Relaxed structures from a DFT study of the reaction Si-N + H2O → Si-OH + H-N of one molecule with one Si-N bond in hydrogenated amorphous silicon nitride (SiN:H) with 20% H (modelled as Si44N62H26)

They can include metastable forms, forms that only their symmetry keeps from distorting, and reference structures, such as a clean host or a free molecule. Many lattices were held, and may come from another functional. Learned potentials proposed many of the starting structures, and made any amorphous part.

A cell of the film after the reaction (28 H, 62 N, 1 O and 44 Si atoms), relaxed in r2SCAN+rVV10:
135
Lattice="10.9457 0.0126 0.1342 0.0137 10.8447 -0.291 0.1327 -0.2902 11.6509" pbc="T T T"
N 7.567 4.17 0.029
Si 2.056 7.386 -0.005
Si 4.82 0.691 0.145
N 9.924 9.204 0.056
N 0.935 3.194 0.239
N 3.539 6.418 0.207
N 4.452 3.995 0.252
H 1.936 2.979 0.357
N 6.477 6.539 0.441
N 9.399 6.49 0.408
Si 6.075 3.319 0.582
Si 7.903 5.669 0.862
H 8.046 0.045 0.991
Si 0.173 1.767 0.953
Si 10.165 7.9 1.174
N 5.03 8.681 1.243
N 1.233 0.381 1.282
N 0.965 7.519 1.326
Si 3.776 5.206 1.409
H 1.676 4.293 1.562
Si 5.823 7.296 1.848
N 4.685 0.553 1.853
H 3.179 2.595 1.992
N 2.352 4.759 2.203
Si 4.424 9.884 2.335
H 9.215 2.319 2.374
N 5.797 3.194 2.356
H 9.416 8.021 2.417
H 7.471 8.727 2.417
N 7.704 5.268 2.536
N 4.982 5.873 2.531
Si 4.399 2.106 2.613
N 10.195 2.107 2.577
N 2.788 9.473 2.639
Si 1.506 10.629 2.567
Si 1.61 8.149 2.823
N 6.928 8.044 2.957
H 8.531 5.06 3.092
N 0.414 9.373 3.078
Si 6.159 4.727 3.162
H 0.148 5 3.55
Si 1.63 5.098 3.699
N 1.278 1.132 3.88
N 1.962 6.846 3.945
N 5.187 10.065 3.889
Si 10.506 1.466 4.174
N 3.975 1.798 4.259
H 9.444 7.467 4.28
Si 6.231 8.785 4.342
N 9.337 0.138 4.442
Si 10.379 9.601 4.54
H 4.647 7.102 4.654
Si 2.352 2.077 4.9
N 2.032 3.838 4.903
N 6.197 4.654 4.909
H 2.066 7.186 4.902
Si 5.152 0.769 4.992
N 6.706 1.498 4.972
N 9.689 8.122 5.021
N 5.491 7.437 5.131
N 7.342 9.496 5.414
Si 7.925 0.29 5.48
H 8.827 4.293 5.486
N 8.429 3.374 5.649
Si 6.753 3.149 5.653
H 1.43 4.006 5.716
N 0.306 10.02 5.817
N 10.691 2 5.857
Si 6.3 6.153 5.928
H 3.083 9.606 5.97
Si 8.425 8.314 6.161
N 2.144 1.27 6.518
N 7.873 6.719 6.533
H 0.272 9.297 6.53
N 4.757 0.755 6.633
Si 0.496 0.755 6.721
Si 9.298 2.387 6.734
H 5.535 8.888 6.881
Si 3.268 0.031 6.993
N 8.426 0.873 7.031
H 9.9 5.218 6.975
N 6.103 3.154 7.301
N 5.554 5.889 7.441
H 2.804 7.073 7.395
N 8.937 9.032 7.619
H 1.129 3.341 7.813
Si 8.865 5.883 7.796
Si 5.312 1.77 7.938
H 1.106 5.767 7.89
N 5.404 8.699 7.869
H 9.571 3.059 7.965
Si 9.01 -0.162 8.341
Si 6.23 4.597 8.308
N 3.155 6.924 8.342
N 10.6 0.525 8.409
O 0.47 3.684 8.437
Si 4.856 7.181 8.401
H 8.546 8.549 8.429
N 3.455 10.606 8.395
H 7.914 2.296 8.523
N 6.14 0.553 8.82
N 7.892 4.854 8.779
H 10.332 7.46 8.78
Si 5.113 10.074 8.817
Si 2.003 5.854 9.049
N 4.177 2.353 9.145
N 9.717 6.702 9.074
H 1.578 9.446 9.251
N 7.956 2.33 9.533
Si 3.077 1.145 9.639
N 1.521 1.743 9.603
N 8.392 10.548 9.743
Si 0.312 0.599 9.833
N 5.38 4.692 9.769
N 2.482 4.371 9.86
Si 1.029 3.345 10.021
N 1.105 9.978 9.981
Si 7.172 0.951 10.112
Si 8.423 3.809 10.097
N 5.197 7.328 10.073
Si 4.05 3.728 10.16
N 1.076 6.546 10.393
N 10.179 4.194 10.535
Si 10.362 6.021 10.53
N 5.356 9.877 10.537
Si 5.304 5.931 10.975
H 10.886 8.981 11.084
Si 4.661 8.49 11.219
N 3.353 0.666 11.252
N 2.934 8.65 11.323
Si 2.212 10.217 11.3
Si 9.203 10.367 11.295
N 10.287 0.895 11.413
N 6.258 1.48 11.494
H 10.171 4.027 11.549
